Relaxed surfaces of HfV3O9 (P21/c)

Miller indices refer to the conventional cell with roughly a = 9.0 Å, b = 10.3 Å, c = 7.9 Å, beta = 90.5°. A slab's termination, or an adsorbate's site, needn't be the most stable one. Unless it was free, the lattice is the bulk crystal's, which may come from another functional.

A (110) slab with H added as an adsorbate (1 H, 8 Hf, 72 O and 24 V atoms, net moment 9 μB), relaxed in r2SCAN+U with the first 30 atoms held:
105
Lattice="7.7854 0 0 -0.0229 13.6256 0 0 0 26.9064" pbc="T T F"
O 3.888 13.138 6.141
O 7.751 6.34 6.272
O 0.011 12.793 6.319
O 5.624 10.865 6.421
O 6.135 4.198 6.53
O 2.197 10.835 6.499
O 1.702 4.247 6.598
O 4.01 5.893 6.596
O 5.607 8.026 6.606
O 2.185 7.943 6.703
Hf 1.979 12.93 6.733
Hf 5.809 12.942 6.704
O 1.725 1.383 6.841
O 6.119 1.377 6.798
V 1.492 6.134 6.787
V 5.606 6.073 6.763
V 6.038 9.497 7.313
V 1.739 9.459 7.361
V 2.178 2.873 7.503
O 3.918 2.89 7.532
V 5.668 2.866 7.466
O 0 9.473 7.468
O 1.369 6.018 8.65
O 6.039 5.986 8.588
O 2.185 12.778 8.736
O 5.574 12.78 8.698
O 5.433 9.677 8.892
O 2.276 9.634 8.957
O 1.696 2.994 9.118
O 6.161 3.024 9.075
O 3.769 6.183 10.026
V 2.036 6.134 10.2
V 5.514 6.123 10.173
V 1.697 13.076 10.336
V 6.008 13.083 10.317
O 7.745 13.188 10.323
O 5.513 0.948 10.805
O 3.851 3.102 10.796
O 6.062 7.554 10.803
O 7.731 9.943 10.776
O 2.282 0.907 10.872
O 1.539 7.544 10.913
Hf 5.77 9.626 10.891
V 6.165 2.827 10.975
V 2.267 2.879 10.954
Hf 1.906 9.609 10.952
O 7.737 2.562 11.215
O 6.052 4.83 11.23
O 1.681 4.805 11.276
O 3.843 9.352 11.335
O 2.09 11.759 11.415
O 5.521 11.776 11.377
O 2.155 2.817 13.011
O 5.612 2.867 12.963
O 3.853 5.27 13.099
O 6.015 9.763 13.142
O 1.661 9.74 13.181
O 7.755 11.951 13.249
Hf 5.787 4.948 13.439
V 1.556 11.753 13.436
Hf 1.923 4.94 13.492
O 6.154 7.033 13.505
V 5.407 11.691 13.458
O 5.439 13.589 13.482
O 1.637 7.021 13.616
O 3.821 11.445 13.603
O 2.152 13.606 13.554
O 7.751 4.684 13.685
V 5.98 1.476 14
V 1.675 1.485 14.064
O 7.764 1.436 14.181
V 5.66 8.441 14.212
V 2.184 8.453 14.237
O 3.925 8.386 14.396
O 1.61 11.576 15.37
O 5.916 11.584 15.351
O 2.264 4.875 15.524
O 5.416 4.911 15.471
O 5.454 1.724 15.701
O 2.244 1.76 15.7
O 1.645 8.6 15.828
O 6.321 8.56 15.779
O 7.698 5.038 16.959
V 5.514 11.734 16.966
V 2.017 11.76 16.981
O 3.772 11.856 17.042
V 1.662 5.053 17.087
V 5.955 5.081 17.051
Hf 2.004 1.593 17.616
Hf 5.64 1.584 17.593
V 6.194 8.435 17.623
V 2.062 8.504 17.641
O 6.105 13.206 17.629
O 1.438 13.25 17.623
O 5.53 6.603 17.707
O 2.068 6.531 17.782
O 3.658 8.664 17.848
O 5.953 10.321 17.825
O 5.547 3.682 17.94
O 1.563 10.399 17.873
O 2.043 3.659 18.001
O 7.703 1.955 18.225
O 7.723 8.246 18.156
O 3.815 1.358 18.269
H 7.707 2.883 18.496

A (110) slab (8 Hf, 72 O and 24 V atoms, net moment 8 μB), relaxed in r2SCAN+U with the first 30 atoms held:
104
Lattice="7.7854 0 0 -0.0229 13.6256 0 0 0 26.9064" pbc="T T F"
O 3.888 13.138 6.141
O 7.751 6.34 6.272
O 0.011 12.793 6.319
O 5.624 10.865 6.421
O 6.135 4.198 6.53
O 2.197 10.835 6.499
O 1.702 4.247 6.598
O 4.01 5.893 6.596
O 5.607 8.026 6.606
O 2.185 7.943 6.703
Hf 1.979 12.93 6.733
Hf 5.809 12.942 6.704
O 1.725 1.383 6.841
O 6.119 1.377 6.798
V 1.492 6.134 6.787
V 5.606 6.073 6.763
V 6.038 9.497 7.313
V 1.739 9.459 7.361
V 2.178 2.873 7.503
O 3.918 2.89 7.532
V 5.668 2.866 7.466
O 0 9.473 7.468
O 1.369 6.018 8.65
O 6.039 5.986 8.588
O 2.185 12.778 8.736
O 5.574 12.78 8.698
O 5.433 9.677 8.892
O 2.276 9.634 8.957
O 1.696 2.994 9.118
O 6.161 3.024 9.075
O 3.767 6.18 10.022
V 2.033 6.133 10.201
V 5.51 6.119 10.173
V 1.697 13.08 10.335
V 6.01 13.087 10.312
O 7.745 13.194 10.313
O 5.506 0.948 10.806
O 3.847 3.096 10.809
O 6.055 7.554 10.802
O 7.728 9.949 10.776
O 2.273 0.911 10.882
O 1.542 7.549 10.912
Hf 5.768 9.625 10.89
V 6.153 2.824 10.972
V 2.261 2.882 10.957
Hf 1.904 9.614 10.952
O 7.723 2.567 11.223
O 6.036 4.82 11.227
O 1.677 4.803 11.271
O 3.84 9.363 11.34
O 2.098 11.769 11.41
O 5.522 11.788 11.374
O 2.162 2.805 13.033
O 5.589 2.824 12.997
O 3.845 5.229 13.069
O 6.009 9.789 13.137
O 1.649 9.773 13.18
O 7.748 12.026 13.183
V 5.424 11.71 13.45
V 1.532 11.769 13.435
O 5.431 0.056 13.524
Hf 1.917 4.968 13.518
Hf 5.782 4.979 13.455
O 6.145 7.045 13.495
O 2.205 0.019 13.602
O 7.743 4.642 13.634
O 1.629 7.039 13.604
O 3.838 11.494 13.599
O 7.724 1.394 14.09
V 1.674 1.505 14.094
V 5.987 1.512 14.071
V 2.176 8.474 14.233
V 5.652 8.46 14.206
O 3.918 8.412 14.385
O 1.523 11.572 15.333
O 5.99 11.603 15.29
O 2.254 4.919 15.515
O 5.411 4.96 15.451
O 2.108 1.815 15.709
O 5.501 1.816 15.67
O 1.648 8.607 15.818
O 6.317 8.577 15.758
O 7.687 5.12 16.941
V 2.018 11.73 16.941
O 3.769 11.702 16.873
V 5.508 11.722 16.904
V 5.948 5.136 17.047
V 1.649 5.099 17.095
V 2.081 8.524 17.643
V 6.194 8.46 17.62
O 1.569 13.218 17.611
O 5.96 13.212 17.568
Hf 1.877 1.654 17.704
Hf 5.707 1.664 17.674
O 5.501 6.652 17.706
O 2.079 6.571 17.801
O 3.678 8.703 17.812
O 5.985 10.348 17.809
O 5.489 3.761 17.908
O 1.552 10.397 17.876
O 2.063 3.731 17.987
O 7.675 1.803 18.088
O 7.721 8.257 18.137
O 3.798 1.458 18.267
